Relaxed structures from a DFT study of CH3CHNCH3 adsorbed on Ru(10-11)

They can include metastable forms and reference structures, such as a clean host or a free molecule. Learned potentials proposed many of the starting structures, and made any amorphous part.

A slab (C3H7NRu56), relaxed in rev-vdW-DF2 with the first 28 atoms held:
67
Lattice="9.7555 0 0 -4.8777 9.4871 0 0 0 22.5" pbc="T T F"
Ru 3.493 0 6
Ru 8.371 1.355 6
Ru 3.493 2.711 6
Ru -1.385 4.066 6
Ru 3.493 5.421 6
Ru -1.385 6.777 6
Ru 3.493 8.132 6
Ru 0.866 0 6.343
Ru 5.743 1.355 6.343
Ru 0.866 2.711 6.343
Ru 5.744 4.066 6.343
Ru 0.866 5.421 6.343
Ru 5.744 6.777 6.343
Ru 0.866 8.132 6.343
Ru 7.241 0 8.058
Ru 2.363 1.355 8.058
Ru 7.241 2.711 8.058
Ru 2.363 4.066 8.058
Ru -2.515 5.421 8.058
Ru 2.363 6.777 8.058
Ru -2.515 8.132 8.058
Ru 4.614 0 8.401
Ru -0.264 1.355 8.401
Ru 4.614 2.711 8.401
Ru -0.264 4.066 8.401
Ru 4.614 5.421 8.401
Ru -0.264 6.777 8.401
Ru 4.614 8.132 8.401
Ru 6.1 6.784 10.143
Ru 1.222 0.008 10.15
Ru 6.104 1.358 10.155
Ru 1.226 2.722 10.154
Ru 6.1 4.078 10.15
Ru 1.232 5.423 10.161
Ru 1.229 8.147 10.159
Ru 8.362 0.011 10.477
Ru 3.476 1.366 10.489
Ru 8.347 2.714 10.485
Ru 3.487 4.064 10.478
Ru -1.382 5.434 10.485
Ru 3.465 6.784 10.481
Ru -1.385 8.134 10.485
Ru 0.136 1.357 12.146
Ru 5.013 2.723 12.148
Ru 0.131 4.051 12.144
Ru 5.01 5.422 12.14
Ru 5.01 8.143 12.142
Ru 5.011 0.029 12.152
Ru 0.094 6.783 12.179
Ru 2.345 0.004 12.418
Ru 7.228 1.356 12.424
Ru 2.346 2.723 12.429
Ru 7.229 4.075 12.422
Ru -2.558 6.783 12.409
Ru 2.373 5.432 12.485
Ru 2.375 8.134 12.492
N 2.059 6.78 14.06
C 0.613 6.759 14.258
H 0.305 5.773 14.658
H 0.315 8.872 14.755
H 3.964 6.666 14.955
C 0.044 7.868 15.131
H -1.054 7.8 15.151
C 2.912 6.739 15.258
H 2.645 5.862 15.873
H 2.777 7.652 15.861
H 0.408 7.786 16.172

A slab (C3H7NRu56), relaxed in rev-vdW-DF2 with the first 28 atoms held:
67
Lattice="9.7555 0 0 -4.8777 9.4871 0 0 0 22.5" pbc="T T F"
Ru 3.493 0 6
Ru 8.371 1.355 6
Ru 3.493 2.711 6
Ru -1.385 4.066 6
Ru 3.493 5.421 6
Ru -1.385 6.777 6
Ru 3.493 8.132 6
Ru 0.866 0 6.343
Ru 5.743 1.355 6.343
Ru 0.866 2.711 6.343
Ru 5.744 4.066 6.343
Ru 0.866 5.421 6.343
Ru 5.744 6.777 6.343
Ru 0.866 8.132 6.343
Ru 7.241 0 8.058
Ru 2.363 1.355 8.058
Ru 7.241 2.711 8.058
Ru 2.363 4.066 8.058
Ru -2.515 5.421 8.058
Ru 2.363 6.777 8.058
Ru -2.515 8.132 8.058
Ru 4.614 0 8.401
Ru -0.264 1.355 8.401
Ru 4.614 2.711 8.401
Ru -0.264 4.066 8.401
Ru 4.614 5.421 8.401
Ru -0.264 6.777 8.401
Ru 4.614 8.132 8.401
Ru 1.216 0.002 10.147
Ru 1.229 2.721 10.142
Ru 6.096 4.079 10.111
Ru 6.111 6.774 10.148
Ru 6.099 1.369 10.153
Ru 1.222 5.423 10.163
Ru 1.219 8.134 10.158
Ru 8.346 0.006 10.478
Ru 3.468 1.359 10.485
Ru -1.401 2.728 10.492
Ru 3.475 4.07 10.478
Ru -1.415 5.425 10.488
Ru 3.475 6.787 10.48
Ru -1.402 8.137 10.503
Ru 5.005 0.018 12.144
Ru 0.136 1.356 12.133
Ru 5.035 2.72 12.144
Ru 5.024 5.418 12.134
Ru 5.004 8.149 12.137
Ru 0.109 4.08 12.192
Ru 0.166 6.789 12.192
Ru 2.332 0.038 12.417
Ru 7.221 1.337 12.425
Ru 2.355 2.724 12.42
Ru 2.404 5.414 12.434
Ru 2.364 8.16 12.428
Ru 7.205 4.028 12.523
Ru -2.512 6.809 12.538
N -1.046 4.581 13.869
C -1.105 6.023 13.95
H -0.049 6.465 14.143
H -3.046 7.098 14.374
H -0.699 2.797 14.922
C -2.097 6.661 14.898
C -0.815 3.867 15.135
H -1.672 7.521 15.432
H 0.107 4.243 15.612
H -2.545 5.935 15.591
H -1.662 4 15.83

A slab (C3H7NRu56), relaxed in rev-vdW-DF2 with the first 28 atoms held:
67
Lattice="9.7555 0 0 -4.8777 9.4871 0 0 0 22.5" pbc="T T F"
Ru 3.493 0 6
Ru 8.371 1.355 6
Ru 3.493 2.711 6
Ru -1.385 4.066 6
Ru 3.493 5.421 6
Ru -1.385 6.777 6
Ru 3.493 8.132 6
Ru 0.866 0 6.343
Ru 5.743 1.355 6.343
Ru 0.866 2.711 6.343
Ru 5.744 4.066 6.343
Ru 0.866 5.421 6.343
Ru 5.744 6.777 6.343
Ru 0.866 8.132 6.343
Ru 7.241 0 8.058
Ru 2.363 1.355 8.058
Ru 7.241 2.711 8.058
Ru 2.363 4.066 8.058
Ru -2.515 5.421 8.058
Ru 2.363 6.777 8.058
Ru -2.515 8.132 8.058
Ru 4.614 0 8.401
Ru -0.264 1.355 8.401
Ru 4.614 2.711 8.401
Ru -0.264 4.066 8.401
Ru 4.614 5.421 8.401
Ru -0.264 6.777 8.401
Ru 4.614 8.132 8.401
Ru 6.089 1.375 10.115
Ru 6.092 4.066 10.108
Ru 1.227 5.428 10.144
Ru 1.222 0.01 10.161
Ru 1.225 2.721 10.166
Ru 6.098 6.778 10.155
Ru 1.22 8.145 10.152
Ru 8.352 0.015 10.497
Ru 3.467 1.357 10.48
Ru 8.344 2.712 10.485
Ru 3.466 4.074 10.482
Ru -1.397 5.416 10.498
Ru 3.468 6.779 10.482
Ru -1.41 8.141 10.486
Ru 5.033 0.017 12.14
Ru 5.036 2.716 12.133
Ru 5.037 5.417 12.144
Ru 0.136 6.795 12.142
Ru 5.01 8.119 12.14
Ru 0.142 1.355 12.188
Ru 0.109 4.057 12.19
Ru 2.408 2.726 12.442
Ru 2.352 5.426 12.421
Ru -2.535 6.797 12.428
Ru 2.34 8.123 12.424
Ru -2.507 9.47 12.433
Ru 7.242 1.341 12.506
Ru 7.207 4.086 12.528
N -1.037 3.538 13.869
H 0.011 1.651 13.982
C 8.629 2.092 13.967
H -0.754 5.359 14.873
C -0.862 4.296 15.12
H 8.08 0.425 15.231
C 8.085 1.522 15.281
H 7.056 1.869 15.462
H 0.052 3.957 15.639
H -1.728 4.167 15.789
H 8.707 1.819 16.144

A slab (C3H7NRu56), relaxed in rev-vdW-DF2 with the first 28 atoms held:
67
Lattice="9.7555 0 0 -4.8777 9.4871 0 0 0 22.5" pbc="T T F"
Ru 3.493 0 6
Ru 8.371 1.355 6
Ru 3.493 2.711 6
Ru -1.385 4.066 6
Ru 3.493 5.421 6
Ru -1.385 6.777 6
Ru 3.493 8.132 6
Ru 0.866 0 6.343
Ru 5.743 1.355 6.343
Ru 0.866 2.711 6.343
Ru 5.744 4.066 6.343
Ru 0.866 5.421 6.343
Ru 5.744 6.777 6.343
Ru 0.866 8.132 6.343
Ru 7.241 0 8.058
Ru 2.363 1.355 8.058
Ru 7.241 2.711 8.058
Ru 2.363 4.066 8.058
Ru -2.515 5.421 8.058
Ru 2.363 6.777 8.058
Ru -2.515 8.132 8.058
Ru 4.614 0 8.401
Ru -0.264 1.355 8.401
Ru 4.614 2.711 8.401
Ru -0.264 4.066 8.401
Ru 4.614 5.421 8.401
Ru -0.264 6.777 8.401
Ru 4.614 8.132 8.401
Ru 1.222 0.002 10.149
Ru 1.234 2.715 10.127
Ru 6.105 4.078 10.139
Ru 6.099 6.779 10.117
Ru 1.228 8.138 10.147
Ru 6.102 1.37 10.155
Ru 1.226 5.429 10.161
Ru 8.345 0.008 10.484
Ru 3.479 1.359 10.48
Ru -1.392 2.728 10.502
Ru 3.469 4.074 10.476
Ru -1.401 5.428 10.491
Ru 3.477 6.787 10.478
Ru -1.394 8.126 10.499
Ru 5.013 0.022 12.143
Ru 0.13 1.348 12.141
Ru 5.009 2.718 12.145
Ru 5.028 5.438 12.139
Ru 5.041 8.133 12.143
Ru 0.102 4.096 12.212
Ru 0.118 6.771 12.209
Ru 2.339 0.034 12.423
Ru 7.223 1.338 12.43
Ru 2.337 2.721 12.408
Ru 2.4 5.431 12.433
Ru 2.351 8.136 12.422
Ru 7.216 4.039 12.479
Ru -2.529 6.814 12.52
N -1.025 6.265 13.88
C -0.928 4.814 13.991
H -2.02 4.401 14.243
H -1.078 8.106 14.893
H -0.067 3.185 15.123
C -0.976 7.04 15.132
C -0.137 4.279 15.191
H 0.886 4.685 15.197
H -0.016 6.885 15.65
H -1.802 6.738 15.801
H -0.626 4.535 16.148

A slab (C3H7NRu56), relaxed in rev-vdW-DF2 with the first 28 atoms held:
67
Lattice="9.7555 0 0 -4.8777 9.4871 0 0 0 22.5" pbc="T T F"
Ru 3.493 0 6
Ru 8.371 1.355 6
Ru 3.493 2.711 6
Ru -1.385 4.066 6
Ru 3.493 5.421 6
Ru -1.385 6.777 6
Ru 3.493 8.132 6
Ru 0.866 0 6.343
Ru 5.743 1.355 6.343
Ru 0.866 2.711 6.343
Ru 5.744 4.066 6.343
Ru 0.866 5.421 6.343
Ru 5.744 6.777 6.343
Ru 0.866 8.132 6.343
Ru 7.241 0 8.058
Ru 2.363 1.355 8.058
Ru 7.241 2.711 8.058
Ru 2.363 4.066 8.058
Ru -2.515 5.421 8.058
Ru 2.363 6.777 8.058
Ru -2.515 8.132 8.058
Ru 4.614 0 8.401
Ru -0.264 1.355 8.401
Ru 4.614 2.711 8.401
Ru -0.264 4.066 8.401
Ru 4.614 5.421 8.401
Ru -0.264 6.777 8.401
Ru 4.614 8.132 8.401
Ru 1.224 0.007 10.143
Ru 6.097 1.369 10.15
Ru 1.215 2.716 10.149
Ru 1.233 5.422 10.142
Ru 6.103 6.786 10.146
Ru 6.091 4.076 10.15
Ru 1.234 8.138 10.151
Ru 8.346 0.006 10.481
Ru 3.494 1.352 10.498
Ru 8.35 2.711 10.49
Ru 3.472 4.077 10.505
Ru -1.393 5.431 10.483
Ru 3.474 6.774 10.482
Ru -1.374 8.146 10.495
Ru 0.135 1.353 12.145
Ru 0.127 4.056 12.142
Ru 4.994 8.137 12.142
Ru 4.996 2.739 12.159
Ru 5.01 5.429 12.154
Ru 0.113 6.78 12.152
Ru 0.144 9.466 12.205
Ru 2.324 0.002 12.416
Ru 7.243 1.438 12.414
Ru 2.336 2.701 12.428
Ru 7.22 4.09 12.421
Ru 2.364 5.392 12.442
Ru -2.558 6.797 12.418
Ru 2.383 8.178 12.464
N 1 8.627 13.954
C 0.325 7.358 14.197
H -0.694 7.542 14.595
H 2.07 6.099 14.662
H 6.624 0.928 14.81
C 1.071 6.373 15.084
C 1.295 9.458 15.128
H 0.485 5.452 15.203
H 5.238 0.197 15.673
H 2 8.95 15.805
H 1.275 6.785 16.09
